Relaxed crystal structures

Na2CaZrF8 (I-4), relaxed in r2SCAN:
{"group": "I-4", "cell": {"a": 5.441, "c": 10.512}, "sites": [["Na", "2a", 0, 0, 0], ["Na", "2c", 0, 0.5, 0.25], ["Ca", "2b", 0, 0, 0.5], ["Zr", "2d", 0, 0.5, 0.75], ["F", "8g", 0.1816, 0.3006, 0.8988], ["F", "8g", 0.2205, 0.2278, 0.6635]]}

Ba3CaF8 (Pm-3m), relaxed in r2SCAN:
{"group": "Pm-3m", "cell": {"a": 6.012}, "sites": [["Ca", "1a", 0, 0, 0], ["Ba", "3c", 0, 0.5, 0.5], ["F", "8g", 0.2359, 0.2359, 0.2359]]}

Cs4CaF6 (R-3m), relaxed in r2SCAN:
{"group": "R-3m", "cell": {"a": 6.762, "c": 21.076}, "sites": [["Ca", "3a", 0, 0, 0], ["Cs", "6c", 0, 0, 0.3696], ["Cs", "6c", 0, 0, 0.1765], ["F", "18h", 0.8442, 0.1558, 0.063]]}

Cs4CaF6 (R-3), relaxed in r2SCAN:
{"group": "R-3", "cell": {"a": 6.847, "c": 20.74}, "sites": [["Ca", "3a", 0, 0, 0], ["Cs", "6c", 0, 0, 0.3684], ["Cs", "6c", 0, 0, 0.1788], ["F", "18f", 0.7794, 0.0791, 0.0642]]}

Tl4CaF6 (R-3), relaxed in r2SCAN:
{"group": "R-3", "cell": {"a": 6.34, "c": 20.601}, "sites": [["Ca", "3a", 0, 0, 0], ["Tl", "6c", 0, 0, 0.3752], ["Tl", "6c", 0, 0, 0.1957], ["F", "18f", 0.7821, 0.1339, 0.0548]]}

Sr3CaF8 (Pm-3m), relaxed in r2SCAN:
{"group": "Pm-3m", "cell": {"a": 5.705}, "sites": [["Ca", "1a", 0, 0, 0], ["Sr", "3c", 0, 0.5, 0.5], ["F", "8g", 0.2437, 0.2437, 0.2437]]}

RaCaPb2F8 (P4/mmm), relaxed in r2SCAN:
{"group": "P4/mmm", "cell": {"a": 5.957, "c": 5.848}, "sites": [["Ca", "1a", 0, 0, 0], ["Ra", "1c", 0.5, 0.5, 0], ["Pb", "2e", 0, 0.5, 0.5], ["F", "8r", 0.2316, 0.2316, 0.2486]]}

RaCaPb2F8 (I-4m2), relaxed in r2SCAN:
{"group": "I-4m2", "cell": {"a": 5.911, "c": 11.879}, "sites": [["Ca", "2a", 0, 0, 0], ["Pb", "2b", 0, 0, 0.5], ["Ra", "2c", 0, 0.5, 0.25], ["Pb", "2d", 0, 0.5, 0.75], ["F", "16j", 0.249, 0.23, 0.1158]]}
